Relaxed structures from a DFT study of interstitial N inside the layer in free-standing monolayer 2H-MoS2

They can include metastable forms and reference structures, such as a clean host or a free molecule. Learned potentials proposed many of the starting structures, and made any amorphous part.

A slab (Mo36NS72, charge +1), relaxed in HSE06:
109
Lattice="18.902 0 0 -9.451 16.3696 0 0 0 19" pbc="T T F"
S 0.278 2.45 7.725
N -0.55 1.156 8.019
S 15.662 1.789 8.01
S -1.616 4.646 8.003
S 3.24 1.841 8.06
S 6.336 1.83 8.119
S 9.451 1.82 8.129
S 12.565 1.807 8.096
S 4.774 4.579 8.139
S 11.015 4.552 8.132
S 14.144 4.563 8.077
S 1.671 4.694 8.068
S -3.163 7.307 8.097
S 0.012 7.323 8.098
S 3.188 7.319 8.149
S 12.589 7.282 8.131
S -4.733 10.005 8.127
S -1.576 10.018 8.122
S 1.582 10.013 8.144
S 11.018 9.99 8.149
S -6.303 12.708 8.112
S -3.15 12.728 8.117
S -0.003 12.727 8.132
S 3.138 12.711 8.146
S 9.438 12.683 8.135
S 7.772 15.285 8.082
S -7.876 15.414 8.059
S 1.556 15.445 8.123
S 4.675 15.413 8.096
S -4.711 15.453 8.09
S -1.573 15.457 8.119
S 7.89 4.559 8.152
S 6.316 7.287 8.173
S 9.449 7.277 8.162
S 4.729 9.998 8.17
S 7.871 9.988 8.174
S 6.273 12.671 8.151
Mo -1.572 2.728 9.432
Mo 9.39 16.295 9.543
Mo 3.138 0.016 9.597
Mo 14.167 2.724 9.604
Mo 1.684 2.823 9.577
Mo 0.006 5.479 9.604
Mo 15.746 5.461 9.61
Mo 11.024 13.629 9.65
Mo 6.264 16.333 9.604
Mo 6.3 0.004 9.657
Mo 4.76 2.736 9.662
Mo 7.891 2.73 9.687
Mo 11.029 2.726 9.672
Mo 3.187 5.496 9.683
Mo 6.322 5.463 9.709
Mo 9.462 5.455 9.702
Mo 12.605 5.454 9.666
Mo -4.727 8.184 9.671
Mo -1.579 8.189 9.655
Mo 1.579 8.193 9.684
Mo 4.737 8.194 9.723
Mo 7.886 8.181 9.725
Mo 11.032 8.179 9.701
Mo -3.156 10.914 9.672
Mo -0.006 10.913 9.684
Mo 3.145 10.908 9.709
Mo 6.293 10.894 9.725
Mo 9.455 10.898 9.708
Mo 12.6 10.908 9.681
Mo -4.734 13.641 9.653
Mo -1.583 13.641 9.672
Mo 1.565 13.637 9.685
Mo 4.71 13.625 9.686
Mo 7.849 13.58 9.687
Mo -0.005 16.368 9.675
Mo 3.137 16.362 9.656
S 0.025 1.83 10.978
S 15.811 1.826 11.079
S -1.558 4.479 11.088
S -7.903 15.487 11.144
S 3.157 1.817 11.172
S 6.309 1.81 11.22
S 9.464 1.813 11.229
S 12.628 1.82 11.194
S 4.738 4.54 11.236
S 11.049 4.537 11.231
S 14.202 4.526 11.178
S 1.574 4.576 11.184
S -3.143 7.249 11.195
S -0.015 7.256 11.194
S 12.619 7.261 11.23
S -4.722 9.999 11.225
S -1.586 9.995 11.22
S 1.558 10 11.244
S 11.042 9.999 11.249
S -6.303 12.743 11.21
S -3.166 12.739 11.214
S -0.016 12.734 11.23
S 3.136 12.736 11.246
S 9.467 12.733 11.235
S -4.761 15.478 11.175
S -1.59 15.462 11.217
S 1.572 15.464 11.222
S 4.718 15.47 11.201
S 7.852 15.454 11.161
S 7.894 4.538 11.252
S 3.148 7.287 11.254
S 6.312 7.271 11.272
S 9.471 7.266 11.261
S 4.714 10.004 11.275
S 7.886 9.999 11.272
S 6.279 12.722 11.259

A slab (Mo36NS72, charge -1, net moment 2 μB), relaxed in HSE06:
109
Lattice="18.902 0 0 -9.451 16.3696 0 0 0 19" pbc="T T F"
S 0.102 1.874 7.93
S 15.656 1.875 7.937
S -1.575 4.607 7.915
S 7.879 15.345 7.932
S -7.822 15.428 7.912
S 4.674 15.43 7.916
S 3.177 1.816 7.957
S 6.309 1.816 7.951
S 9.441 1.818 7.952
S 12.569 1.816 7.955
S 7.874 4.548 7.954
S 11.019 4.55 7.955
S 1.588 4.573 7.955
S 4.731 4.551 7.955
S 14.164 4.574 7.956
S -3.153 7.292 7.954
S 0.004 7.294 7.953
S 3.153 7.284 7.951
S 6.302 7.274 7.954
S 9.449 7.276 7.954
S 12.596 7.284 7.953
S -4.722 10.007 7.953
S -1.576 10.009 7.952
S 1.572 10.005 7.953
S 4.719 9.997 7.951
S 7.874 9.996 7.955
S 11.032 9.996 7.952
S -6.288 12.72 7.954
S -3.145 12.728 7.952
S -0.004 12.73 7.952
S 3.135 12.72 7.953
S 6.284 12.706 7.954
S 9.467 12.71 7.957
S -4.708 15.454 7.954
S -1.577 15.456 7.953
S 1.559 15.453 7.954
Mo 6.308 0 9.5
N 17.331 0.908 9.5
Mo 4.746 2.728 9.5
Mo 7.873 2.727 9.5
Mo 11.007 2.728 9.5
Mo 1.631 2.763 9.5
Mo 14.112 2.762 9.5
Mo -1.563 2.86 9.5
Mo -3.142 5.479 9.5
Mo -0.007 5.477 9.5
Mo 3.159 5.474 9.5
Mo 6.302 5.458 9.5
Mo 9.447 5.458 9.5
Mo 12.59 5.471 9.5
Mo -4.727 8.194 9.5
Mo -1.576 8.198 9.5
Mo 1.58 8.192 9.5
Mo 4.725 8.184 9.5
Mo 7.875 8.182 9.5
Mo 11.025 8.186 9.5
Mo -6.297 10.907 9.5
Mo -3.149 10.913 9.5
Mo -0.002 10.915 9.5
Mo 3.145 10.905 9.5
Mo 6.289 10.897 9.5
Mo 9.46 10.895 9.5
Mo -7.851 13.639 9.5
Mo -4.715 13.635 9.5
Mo -1.574 13.639 9.5
Mo 1.564 13.635 9.5
Mo 4.705 13.634 9.5
Mo 7.871 13.573 9.5
Mo -9.332 16.304 9.5
Mo -6.288 16.349 9.5
Mo 6.19 16.297 9.5
Mo -0.01 16.366 9.5
Mo 3.134 16.353 9.5
S 3.177 1.816 11.043
S 6.309 1.816 11.049
S 9.441 1.818 11.048
S 12.57 1.816 11.044
S 7.874 4.548 11.045
S 11.019 4.55 11.045
S 1.588 4.573 11.044
S 4.731 4.551 11.044
S 14.164 4.574 11.043
S -3.152 7.292 11.045
S 0.003 7.294 11.046
S 3.152 7.284 11.049
S 6.302 7.274 11.046
S 9.449 7.276 11.045
S 12.597 7.284 11.047
S -4.722 10.007 11.047
S -1.576 10.009 11.048
S 1.572 10.004 11.047
S 4.719 9.997 11.049
S 7.874 9.996 11.045
S 11.032 9.996 11.049
S -6.288 12.72 11.046
S -3.145 12.728 11.048
S -0.004 12.73 11.048
S 3.135 12.72 11.046
S 6.284 12.706 11.045
S 9.466 12.71 11.043
S -4.708 15.454 11.046
S -1.577 15.456 11.047
S 1.559 15.453 11.046
S 0.102 1.874 11.07
S 15.656 1.875 11.063
S -1.575 4.607 11.084
S 7.879 15.345 11.067
S -7.822 15.429 11.088
S 4.675 15.43 11.084

A slab (Mo36NS72, charge +1), relaxed in rev-vdW-DF2:
109
Lattice="19.0201 0 0 -9.5101 16.4719 0 0 0 19" pbc="T T F"
S 3.197 1.829 7.932
S 6.35 1.832 7.93
S 9.502 1.832 7.93
S 12.655 1.829 7.931
S 0.075 1.873 7.93
S 15.778 1.873 7.93
S -1.584 4.649 7.887
S 1.599 4.598 7.931
S 4.764 4.58 7.933
S 7.926 4.578 7.931
S 11.088 4.58 7.933
S 14.254 4.598 7.93
S -3.175 7.34 7.931
S 0.007 7.341 7.931
S 3.177 7.328 7.929
S 6.344 7.32 7.93
S 9.508 7.32 7.93
S 12.675 7.328 7.928
S -4.752 10.068 7.929
S -1.584 10.072 7.929
S 1.585 10.068 7.929
S 4.753 10.058 7.93
S 7.926 10.058 7.933
S 11.099 10.058 7.929
S -6.325 12.797 7.932
S -3.164 12.809 7.93
S -0.004 12.809 7.93
S 3.157 12.797 7.933
S 6.327 12.79 7.932
S 9.525 12.791 7.932
S -7.861 15.52 7.889
S 4.694 15.521 7.889
S 7.926 15.473 7.931
S -4.734 15.552 7.933
S -1.584 15.555 7.93
S 1.566 15.552 7.933
Mo 6.351 0.002 9.501
Mo 9.501 0.002 9.501
N 17.437 0.917 9.5
Mo 4.773 2.747 9.501
Mo 7.926 2.749 9.501
Mo 11.08 2.747 9.5
Mo 1.642 2.778 9.501
Mo 14.211 2.777 9.5
Mo -1.583 2.905 9.5
Mo -3.165 5.513 9.499
Mo -0.003 5.513 9.499
Mo 3.18 5.505 9.5
Mo 6.346 5.494 9.501
Mo 9.507 5.493 9.5
Mo 12.672 5.505 9.5
Mo -4.761 8.244 9.499
Mo -1.584 8.248 9.499
Mo 1.593 8.244 9.5
Mo 4.759 8.234 9.501
Mo 7.926 8.232 9.501
Mo 11.093 8.234 9.5
Mo -6.336 10.972 9.5
Mo -3.168 10.982 9.5
Mo 0 10.982 9.5
Mo 3.168 10.972 9.501
Mo 6.334 10.967 9.501
Mo 9.518 10.967 9.501
Mo -7.903 13.719 9.501
Mo -4.744 13.721 9.501
Mo -1.584 13.726 9.501
Mo 1.576 13.721 9.501
Mo 4.735 13.719 9.501
Mo 7.926 13.664 9.501
Mo -9.371 16.394 9.501
Mo 6.205 16.394 9.501
Mo -6.322 16.458 9.501
Mo 3.154 16.458 9.501
S 3.197 1.83 11.071
S 6.35 1.832 11.072
S 9.503 1.832 11.072
S 12.656 1.829 11.07
S 0.074 1.873 11.072
S 15.778 1.874 11.071
S -1.584 4.649 11.112
S 1.598 4.599 11.069
S 4.763 4.581 11.068
S 7.926 4.579 11.071
S 11.089 4.58 11.068
S 14.254 4.599 11.069
S -3.175 7.34 11.067
S 0.006 7.341 11.068
S 3.177 7.328 11.071
S 6.343 7.32 11.071
S 9.509 7.32 11.071
S 12.676 7.328 11.071
S -4.752 10.067 11.071
S -1.584 10.071 11.071
S 1.584 10.067 11.071
S 4.753 10.058 11.072
S 7.926 10.058 11.068
S 11.099 10.058 11.072
S -6.325 12.796 11.069
S -3.164 12.808 11.072
S -0.004 12.809 11.072
S 3.157 12.797 11.07
S 6.327 12.79 11.07
S 9.525 12.79 11.07
S -7.861 15.521 11.113
S 4.694 15.521 11.113
S 7.926 15.473 11.071
S -4.735 15.552 11.07
S -1.584 15.555 11.072
S 1.567 15.552 11.07

A slab (Mo36NS72, net moment 1 μB), relaxed in r2SCAN+rVV10:
109
Lattice="19.0338 0 0 -9.5169 16.4837 0 0 0 19" pbc="T T F"
S 0.608 2.192 7.627
S -1.59 4.544 8.134
S -7.963 15.581 8.133
N -0.68 1.435 8.163
S 6.391 1.847 8.233
S 9.518 1.83 8.249
S 12.646 1.813 8.232
S 15.733 1.785 8.171
S 3.315 1.864 8.169
S 4.814 4.611 8.245
S 11.093 4.572 8.241
S 14.249 4.565 8.195
S 1.687 4.688 8.17
S -3.177 7.322 8.173
S 0.014 7.341 8.179
S 9.514 7.324 8.244
S 12.678 7.319 8.209
S 3.21 7.358 8.234
S -4.763 10.07 8.19
S -1.584 10.076 8.193
S 1.591 10.076 8.223
S 4.758 10.074 8.25
S 7.921 10.067 8.242
S 11.092 10.066 8.209
S -6.35 12.817 8.173
S -3.168 12.82 8.192
S -0.003 12.818 8.222
S 3.154 12.807 8.242
S 6.307 12.791 8.233
S 9.492 12.803 8.196
S 4.702 15.535 8.226
S 7.826 15.475 8.172
S -4.739 15.571 8.178
S -1.581 15.57 8.223
S 1.566 15.557 8.242
S 7.948 4.587 8.259
S 6.36 7.336 8.26
Mo 17.393 2.666 9.645
Mo 9.419 16.475 9.645
Mo 3.165 0.02 9.694
Mo 1.724 2.827 9.679
Mo 0.015 5.479 9.695
Mo 15.868 5.478 9.713
Mo -4.755 8.236 9.745
Mo -1.589 8.232 9.733
Mo -6.348 10.994 9.745
Mo -3.178 10.985 9.746
Mo -4.768 13.738 9.732
Mo 11.092 13.749 9.713
Mo 6.345 0.001 9.768
Mo 7.949 2.75 9.811
Mo 11.098 2.743 9.804
Mo 14.241 2.735 9.763
Mo 4.811 2.762 9.788
Mo 3.212 5.533 9.789
Mo 6.37 5.509 9.818
Mo 9.53 5.499 9.809
Mo 12.693 5.493 9.772
Mo 1.588 8.241 9.769
Mo 7.942 8.25 9.809
Mo 11.11 8.245 9.778
Mo 4.771 8.256 9.812
Mo -0.01 10.981 9.77
Mo 3.162 10.982 9.8
Mo 6.339 10.985 9.806
Mo 9.518 10.992 9.773
Mo -1.598 13.731 9.769
Mo 1.568 13.726 9.796
Mo 4.734 13.72 9.799
Mo 7.903 13.71 9.764
Mo -0.01 16.477 9.799
Mo 3.147 16.47 9.798
Mo 6.296 16.454 9.755
S 0.038 1.853 11.12
S -1.573 4.515 11.223
S -7.979 15.609 11.223
S 3.19 1.822 11.291
S 15.87 1.83 11.279
S 1.588 4.598 11.292
S 14.302 4.58 11.305
S -3.162 7.3 11.284
S -0.016 7.289 11.282
S 12.709 7.33 11.322
S -4.761 10.071 11.3
S -1.604 10.052 11.304
S 1.562 10.06 11.337
S 11.118 10.087 11.322
S -6.362 12.841 11.284
S -3.199 12.815 11.304
S -0.027 12.805 11.335
S 9.533 12.841 11.306
S -4.798 15.572 11.281
S -1.61 15.553 11.336
S 4.74 15.557 11.349
S 7.933 15.574 11.281
S 6.36 1.817 11.352
S 9.522 1.821 11.366
S 12.688 1.825 11.351
S 4.775 4.587 11.361
S 7.952 4.583 11.373
S 11.126 4.584 11.353
S 3.168 7.346 11.353
S 6.36 7.341 11.373
S 9.541 7.339 11.357
S 4.753 10.082 11.367
S 7.947 10.089 11.354
S 3.15 12.81 11.358
S 6.338 12.821 11.352
S 1.566 15.554 11.358

A slab (Mo36NS72, net moment 1 μB), relaxed in rev-vdW-DF2:
109
Lattice="19.0201 0 0 -9.5101 16.4719 0 0 0 19" pbc="T T F"
S 0.615 2.185 7.609
S -1.589 4.542 8.128
S -7.956 15.57 8.128
N -0.69 1.43 8.153
S 6.385 1.846 8.227
S 9.51 1.83 8.242
S 12.636 1.812 8.225
S 15.721 1.785 8.164
S 3.312 1.86 8.162
S 4.81 4.607 8.237
S 11.085 4.569 8.235
S 14.238 4.562 8.189
S 1.683 4.683 8.162
S -3.176 7.318 8.167
S 0.013 7.336 8.171
S 9.507 7.319 8.239
S 12.668 7.314 8.204
S 3.207 7.352 8.226
S -4.761 10.063 8.184
S -1.584 10.069 8.186
S 1.59 10.069 8.216
S 4.755 10.066 8.242
S 7.915 10.06 8.235
S 11.084 10.059 8.204
S -6.346 12.808 8.167
S -3.166 12.811 8.186
S -0.003 12.809 8.215
S 3.152 12.798 8.234
S 6.303 12.782 8.225
S 9.485 12.794 8.189
S 1.565 15.547 8.234
S 4.7 15.524 8.218
S 7.822 15.467 8.165
S -4.735 15.56 8.172
S -1.58 15.559 8.216
S 7.941 4.584 8.253
S 6.356 7.33 8.253
Mo 17.384 2.664 9.65
Mo 3.163 0.019 9.7
Mo 1.715 2.82 9.684
Mo 0.013 5.474 9.699
Mo 15.856 5.474 9.719
Mo -1.589 8.226 9.738
Mo -4.765 13.728 9.739
Mo 11.084 13.74 9.72
Mo 9.414 16.468 9.651
Mo 6.34 0.002 9.774
Mo 7.942 2.748 9.817
Mo 11.089 2.741 9.81
Mo 14.229 2.734 9.769
Mo 4.806 2.761 9.794
Mo 3.209 5.527 9.794
Mo 6.365 5.504 9.824
Mo 9.522 5.496 9.815
Mo 12.683 5.489 9.779
Mo -4.753 8.23 9.751
Mo 1.587 8.235 9.774
Mo 4.767 8.249 9.817
Mo 7.936 8.244 9.815
Mo 11.102 8.239 9.785
Mo -6.344 10.986 9.751
Mo -3.176 10.977 9.752
Mo -0.01 10.973 9.774
Mo 3.16 10.974 9.804
Mo 6.334 10.977 9.81
Mo 9.511 10.984 9.779
Mo -1.597 13.721 9.774
Mo 1.568 13.716 9.8
Mo 4.731 13.711 9.803
Mo 7.898 13.701 9.769
Mo 6.292 16.443 9.759
Mo -0.011 16.466 9.804
Mo 3.145 16.459 9.803
S 0.036 1.851 11.145
S -1.572 4.513 11.241
S -7.972 15.599 11.241
S 3.184 1.821 11.308
S 15.859 1.829 11.296
S 1.584 4.592 11.308
S 14.292 4.577 11.323
S -3.16 7.295 11.302
S -0.016 7.284 11.299
S 12.7 7.325 11.34
S -1.602 10.045 11.322
S -4.758 10.064 11.318
S 11.109 10.08 11.341
S -6.358 12.833 11.302
S -3.196 12.806 11.322
S 9.525 12.833 11.324
S -4.795 15.561 11.299
S 7.929 15.565 11.296
S 6.354 1.816 11.369
S 9.514 1.82 11.383
S 12.679 1.824 11.368
S 4.77 4.584 11.379
S 7.946 4.58 11.39
S 11.117 4.581 11.371
S 3.165 7.339 11.369
S 6.354 7.336 11.39
S 9.533 7.334 11.375
S 1.561 10.052 11.354
S 4.749 10.074 11.383
S 7.941 10.082 11.372
S -0.027 12.795 11.352
S 3.149 12.801 11.374
S 6.334 12.813 11.369
S -1.609 15.542 11.354
S 1.566 15.543 11.374
S 4.737 15.546 11.366

A slab (Mo36NS72, charge -1), relaxed in rev-vdW-DF2:
109
Lattice="19.0201 0 0 -9.5101 16.4719 0 0 0 19" pbc="T T F"
S 0.62 2.19 7.563
S 15.721 1.779 8.218
S 3.312 1.861 8.209
S -1.576 4.522 8.188
S 14.245 4.558 8.245
S 1.682 4.684 8.21
S -3.17 7.312 8.217
S 0.013 7.338 8.219
S -4.759 10.063 8.233
S -1.583 10.069 8.236
S -6.348 12.816 8.217
S -3.167 12.812 8.236
S 9.485 12.803 8.244
S 7.816 15.469 8.217
S -7.967 15.591 8.186
S -4.734 15.56 8.218
N -0.633 1.465 8.347
S 6.387 1.842 8.272
S 9.511 1.827 8.292
S 12.639 1.809 8.279
S 4.807 4.605 8.287
S 7.941 4.582 8.301
S 11.088 4.567 8.284
S 6.353 7.331 8.302
S 9.508 7.319 8.286
S 12.672 7.312 8.253
S 3.203 7.356 8.273
S 1.588 10.07 8.266
S 4.753 10.069 8.292
S 7.914 10.064 8.285
S 11.084 10.063 8.253
S -0.004 12.809 8.264
S 3.149 12.799 8.286
S 6.301 12.786 8.279
S 1.563 15.545 8.285
S 4.696 15.522 8.273
S -1.58 15.558 8.265
Mo 3.168 0.021 9.746
Mo 18.912 0.002 9.717
Mo 17.382 2.652 9.719
Mo 1.724 2.826 9.706
Mo 0.018 5.479 9.747
Mo 6.342 0 9.823
Mo 14.225 2.73 9.826
Mo 4.815 2.756 9.844
Mo -3.16 5.474 9.775
Mo 3.209 5.537 9.844
Mo 12.685 5.488 9.829
Mo -4.749 8.23 9.8
Mo -1.586 8.227 9.789
Mo 1.586 8.238 9.824
Mo 11.103 8.241 9.831
Mo -6.342 10.989 9.799
Mo -3.175 10.978 9.8
Mo -0.011 10.974 9.824
Mo 9.511 10.987 9.829
Mo -7.935 13.744 9.774
Mo -4.764 13.73 9.789
Mo -1.597 13.72 9.823
Mo 7.892 13.699 9.825
Mo 6.284 16.439 9.816
Mo 7.944 2.746 9.865
Mo 11.089 2.739 9.861
Mo 6.365 5.505 9.872
Mo 9.523 5.495 9.861
Mo 7.935 8.245 9.862
Mo 4.765 8.252 9.865
Mo 3.157 10.975 9.855
Mo 6.331 10.979 9.861
Mo 1.564 13.715 9.851
Mo 4.726 13.709 9.857
Mo -0.012 16.464 9.854
Mo 3.14 16.455 9.857
S 0.062 1.866 11.207
S 3.182 1.83 11.345
S -1.569 4.51 11.301
S 1.591 4.586 11.346
S -7.974 15.603 11.3
S 6.358 1.813 11.419
S 9.513 1.818 11.432
S 12.673 1.821 11.422
S 15.85 1.82 11.359
S 4.77 4.584 11.427
S 7.946 4.579 11.436
S 11.117 4.58 11.419
S 14.292 4.576 11.376
S -3.158 7.296 11.353
S -0.014 7.286 11.353
S 3.164 7.344 11.419
S 6.354 7.337 11.437
S 9.534 7.334 11.42
S 12.701 7.326 11.387
S -1.602 10.046 11.371
S -4.757 10.065 11.365
S 1.559 10.053 11.404
S 4.746 10.075 11.433
S 7.94 10.082 11.42
S 11.11 10.082 11.387
S -6.356 12.835 11.352
S -3.197 12.807 11.371
S -0.03 12.795 11.402
S 3.143 12.799 11.427
S 6.329 12.811 11.423
S 9.525 12.835 11.375
S -1.61 15.541 11.403
S 1.561 15.54 11.426
S 4.729 15.542 11.421
S -4.793 15.562 11.351
S 7.917 15.562 11.358
